Relaxed crystal structures

Li4Al3Ge3O12Cl (P-43n), relaxed in r2SCAN:
{"group": "P-43n", "cell": {"a": 8.59}, "sites": [["Li", "8e", 0.1717, 0.1717, 0.1717], ["Al", "6c", 0.25, 0.5, 0], ["Ge", "6d", 0.25, 0, 0.5], ["O", "24i", 0.1002, 0.3634, 0.6371], ["Cl", "2a", 0, 0, 0]]}

LiGeCl3 (P63), relaxed in r2SCAN:
{"group": "P6_3", "cell": {"a": 6.677, "c": 6.381}, "sites": [["Li", "2a", 0, 0, 0.055], ["Ge", "2b", "1/3", "2/3", 0.0269], ["Cl", "6c", 0.2606, 0.3341, 0.8284]]}

LiTiBO4 (I-4), relaxed in r2SCAN:
{"group": "I-4", "cell": {"a": 4.581, "c": 7.162}, "sites": [["Ti", "2a", 0, 0, 0], ["B", "2c", 0, 0.5, 0.25], ["Li", "2b", 0, 0, 0.5], ["O", "8g", 0.1676, 0.2958, 0.1323]]}

Li3Ti2GeB3O12 (I-4), relaxed in r2SCAN:
{"group": "I-4", "cell": {"a": 4.552, "c": 21.227}, "sites": [["Ge", "2a", 0, 0, 0], ["Ti", "4e", 0, 0, 0.3341], ["Li", "2b", 0, 0, 0.5], ["Li", "4e", 0, 0, 0.164], ["B", "4f", 0, 0.5, 0.0802], ["B", "2d", 0, 0.5, 0.75], ["O", "8g", 0.1689, 0.2888, 0.0418], ["O", "8g", 0.1656, 0.2923, 0.3803], ["O", "8g", 0.1715, 0.2974, 0.7102]]}

Li2TiGeB2O8 (I-4), relaxed in r2SCAN:
{"group": "I-4", "cell": {"a": 6.419, "c": 14.051}, "sites": [["Ti", "2a", 0, 0, 0], ["Ti", "2c", 0, 0.5, 0.25], ["Ge", "2b", 0, 0, 0.5], ["Ge", "2d", 0, 0.5, 0.75], ["Li", "4e", 0, 0, 0.2499], ["Li", "4f", 0, 0.5, 0.0055], ["B", "8g", 0.2592, 0.2462, 0.1248], ["O", "8g", 0.2384, 0.0607, 0.0648], ["O", "8g", 0.232, 0.5675, 0.3179], ["O", "8g", 0.2228, 0.0615, 0.5671], ["O", "8g", 0.2284, 0.5549, 0.8144]]}

Li5Ti3Ge2B5O20 (C2), relaxed in r2SCAN:
{"group": "I2", "cell": {"a": 10.17, "b": 7.053, "c": 10.172, "beta": 90.01}, "sites": [["Ti", "2a", 0, 0, 0], ["Ti", "4c", 0.2007, 0.004, 0.4016], ["Ge", "4c", 0.6007, 0.0051, 0.1991], ["Li", "2a", 0, 0.5168, 0], ["Li", "4c", 0.1996, 0.5036, 0.3988], ["Li", "4c", 0.599, 0.4961, 0.201], ["B", "2b", 0.5, 0.2455, 0], ["B", "4c", 0.0954, 0.2581, 0.2003], ["B", "4c", 0.7043, 0.2532, 0.395], ["O", "4c", 0.9901, 0.1341, 0.1524], ["O", "4c", 0.1532, 0.8656, 0.0065], ["O", "4c", 0.1892, 0.1317, 0.5567], ["O", "4c", 0.2058, 0.1434, 0.2507], ["O", "4c", 0.3565, 0.8771, 0.4086], ["O", "4c", 0.0509, 0.8631, 0.3923], ["O", "4c", 0.5919, 0.141, 0.3441], ["O", "4c", 0.6107, 0.1291, 0.0493], ["O", "4c", 0.7475, 0.8749, 0.212], ["O", "4c", 0.4529, 0.8766, 0.19]]}

Li5Ti3Ge2B5O20 (Cmcm), relaxed in r2SCAN:
{"group": "Cmcm", "cell": {"a": 5.086, "b": 7.644, "c": 29.918}, "sites": [["Ti", "4a", 0, 0, 0], ["Ge", "8f", 0, 0.0025, 0.0997], ["Ti", "8f", 0, 0.0053, 0.1993], ["B", "8f", 0, 0.3393, 0.0519], ["B", "8f", 0, 0.6657, 0.1476], ["B", "4c", 0, 0.3487, 0.25], ["Li", "8f", 0, 0.6691, 0.0493], ["Li", "8f", 0, 0.3364, 0.1498], ["Li", "4c", 0, 0.6762, 0.25], ["O", "16h", 0.242, 0.4658, 0.0512], ["O", "16h", 0.2419, 0.539, 0.1481], ["O", "8g", 0.2397, 0.4709, 0.25], ["O", "8f", 0, 0.2401, 0.0118], ["O", "8f", 0, 0.2376, 0.0913], ["O", "8f", 0, 0.7675, 0.1082], ["O", "8f", 0, 0.7646, 0.1879], ["O", "8f", 0, 0.2451, 0.2105]]}

Li5Ti3Ge2B5O20 (P1), relaxed in r2SCAN:
{"group": "P1", "cell": {"a": 6.434, "b": 4.766, "c": 12.387, "alpha": 84.01, "beta": 74.9, "gamma": 89.99}, "sites": [["Ge", "1a", 0, 0, 0], ["Ti", "1a", 0.4002, 0.392, 0.2011], ["Ti", "1a", 0.8026, 0.7918, 0.4032], ["Ge", "1a", 0.1986, 0.1957, 0.6027], ["Ti", "1a", 0.5983, 0.5905, 0.8035], ["Li", "1a", 0.5001, 0.0028, -0.0018], ["Li", "1a", 0.898, 0.3861, 0.2041], ["Li", "1a", 0.3067, 0.7927, 0.403], ["Li", "1a", 0.6973, 0.1973, 0.6016], ["Li", "1a", 0.0983, 0.5871, 0.8048], ["B", "1a", 0.2408, 0.5, 0.0038], ["B", "1a", 0.6562, 0.8923, 0.1972], ["B", "1a", 0.056, 0.2895, 0.4051], ["B", "1a", 0.4409, 0.6972, 0.6041], ["B", "1a", 0.8566, 0.0897, 0.8007], ["O", "1a", 0.8711, 0.023, 0.1423], ["O", "1a", 0.0767, 0.6619, 0.9626], ["O", "1a", 0.2379, 0.209, 0.9708], ["O", "1a", 0.8139, 0.1096, 0.9233], ["O", "1a", 0.2684, 0.4192, 0.349], ["O", "1a", 0.4856, 0.0468, 0.1585], ["O", "1a", 0.6499, 0.599, 0.1728], ["O", "1a", 0.1996, 0.4985, 0.1258], ["O", "1a", 0.6582, 0.8186, 0.5491], ["O", "1a", 0.8841, 0.4413, 0.3664], ["O", "1a", 0.0525, -0.0031, 0.3773], ["O", "1a", 0.6174, 0.9064, 0.3194], ["O", "1a", 0.0709, 0.2189, 0.7452], ["O", "1a", 0.2762, 0.859, 0.5634], ["O", "1a", 0.4365, 0.405, 0.5727], ["O", "1a", 0.0088, 0.3019, 0.5279], ["O", "1a", 0.4593, 0.6201, 0.9502], ["O", "1a", 0.6841, 0.2433, 0.7632], ["O", "1a", 0.8482, 0.7968, 0.7762], ["O", "1a", 0.402, 0.6982, 0.7258]]}

LiTiBO4 (Pnma), relaxed in r2SCAN:
{"group": "Pnma", "cell": {"a": 9.978, "b": 5.877, "c": 4.546}, "sites": [["Ti", "4a", 0, 0, 0], ["Li", "4c", 0.2921, 0.25, 1.0007], ["B", "4c", 0.1218, 0.25, 0.4667], ["O", "4c", 0.1003, 0.25, 0.7708], ["O", "4c", 0.4023, 0.25, 0.3604], ["O", "8d", 0.1304, 0.0469, 0.3196]]}

Li5Ti3Ge2B5O20 (P21/m), relaxed in r2SCAN:
{"group": "P2_1/m", "cell": {"a": 5.356, "b": 29.078, "c": 4.55, "beta": 111.3}, "sites": [["Ti", "2a", 0, 0, 0], ["Ge", "4f", 0.0105, 0.0997, 0.0007], ["Ti", "4f", 0.0253, 0.1997, 0.0093], ["Li", "4f", 0.6148, 0.0509, 0.3111], ["Li", "2e", 0.6318, 0.25, 0.3101], ["Li", "4f", 0.5903, 0.8516, 0.3051], ["B", "4f", 0.2352, 0.0506, 0.6247], ["B", "2e", 0.2623, 0.25, 0.6321], ["B", "4f", 0.211, 0.8512, 0.6189], ["O", "4f", 0.2165, 0.0509, 0.3079], ["O", "2e", 0.2382, 0.25, 0.3129], ["O", "4f", 0.1922, 0.8516, 0.3025], ["O", "4f", 0.8, 0.0518, 0.7912], ["O", "2e", 0.8164, 0.25, 0.7912], ["O", "4f", 0.7781, 0.8525, 0.7872], ["O", "4f", 0.24, 0.0093, 0.7679], ["O", "4f", 0.2661, 0.2089, 0.7765], ["O", "4f", 0.2404, 0.4084, 0.7738], ["O", "4f", 0.2176, 0.6079, 0.7698], ["O", "4f", 0.2154, 0.8098, 0.7615]]}
